Relaxed crystal structures

Ca2EuNbO6 (R3), relaxed in r2SCAN:
{"group": "R3", "cell": {"a": 5.703, "c": 14.727}, "sites": [["Nb", "3a", 0, 0, 0], ["Ca", "3a", 0, 0, 0.5072], ["Eu", "3a", 0, 0, 0.2848], ["Ca", "3a", 0, 0, 0.7841], ["O", "9b", 0.2692, 0.3242, 0.063], ["O", "9b", -0.2661, -0.2819, -0.092]]}

Ca2EuWO6 (R3), relaxed in r2SCAN:
{"group": "R3", "cell": {"a": 5.813, "c": 13.79}, "sites": [["W", "3a", 0, 0, 0], ["Ca", "3a", 0, 0, 0.4995], ["Eu", "3a", 0, 0, 0.242], ["Ca", "3a", 0, 0, 0.7725], ["O", "9b", 0.2495, 0.2944, 0.0774], ["O", "9b", -0.2349, -0.2887, -0.0855]]}

Ca2EuAlO5 (P4mm), relaxed in r2SCAN:
{"group": "P4mm", "cell": {"a": 3.603, "c": 8.486}, "sites": [["Al", "1a", 0, 0, 0], ["O", "2c", 0.5, 0, 0.0201], ["Eu", "1b", 0.5, 0.5, 0.215], ["O", "1a", 0, 0, 0.2524], ["Ca", "1a", 0, 0, 0.516], ["O", "1b", 0.5, 0.5, 0.5077], ["Ca", "1b", 0.5, 0.5, 0.7968], ["O", "1a", 0, 0, 0.7792]]}

Ca2EuSiO5 (P4mm), relaxed in r2SCAN:
{"group": "P4mm", "cell": {"a": 3.584, "c": 8.332}, "sites": [["Si", "1a", 0, 0, 0], ["O", "2c", 0.5, 0, 0.0009], ["Eu", "1b", 0.5, 0.5, 0.2216], ["O", "1a", 0, 0, 0.2214], ["Ca", "1a", 0, 0, 0.5107], ["O", "1b", 0.5, 0.5, 0.5175], ["Ca", "1b", 0.5, 0.5, 0.7965], ["O", "1a", 0, 0, 0.7854]]}

Ca3SiO5 (P4/mmm), no spin, relaxed in r2SCAN:
{"group": "P4/mmm", "cell": {"a": 3.53, "c": 8.218}, "sites": [["Ca", "1a", 0, 0, 0], ["Ca", "2h", 0.5, 0.5, 0.2896], ["Si", "1b", 0, 0, 0.5], ["O", "1c", 0.5, 0.5, 0], ["O", "2e", 0, 0.5, 0.5], ["O", "2g", 0, 0, 0.2786]]}

Ca2EuCoO5 (P4mm), relaxed in r2SCAN:
{"group": "P4mm", "cell": {"a": 3.637, "c": 8.362}, "sites": [["Co", "1a", 0, 0, 0], ["O", "2c", 0.5, 0, 0.0176], ["Eu", "1b", 0.5, 0.5, 0.2126], ["O", "1a", 0, 0, 0.2458], ["Ca", "1a", 0, 0, 0.5135], ["O", "1b", 0.5, 0.5, 0.5079], ["Ca", "1b", 0.5, 0.5, 0.8017], ["O", "1a", 0, 0, 0.7764]]}

Ca2EuB6 (P6/mmm), relaxed in r2SCAN:
{"group": "P6/mmm", "cell": {"a": 5.622, "c": 4.089}, "sites": [["Eu", "1a", 0, 0, 0], ["Ca", "2c", "1/3", "2/3", 0], ["B", "6k", 0.3383, 0, 0.5]]}

Ca2EuTaO6 (R-3), relaxed in r2SCAN:
{"group": "R-3", "cell": {"a": 5.829, "c": 14.036}, "sites": [["Ta", "3a", 0, 0, 0], ["Eu", "3b", 0, 0, 0.5], ["Ca", "6c", 0, 0, 0.2257], ["O", "18f", 0.2548, 0.2924, 0.0844]]}

Ca2EuVO6 (R-3), relaxed in r2SCAN:
{"group": "R-3", "cell": {"a": 5.741, "c": 13.439}, "sites": [["V", "3a", 0, 0, 0], ["Eu", "3b", 0, 0, 0.5], ["Ca", "6c", 0, 0, 0.2293], ["O", "18f", 0.2425, 0.2864, 0.0819]]}
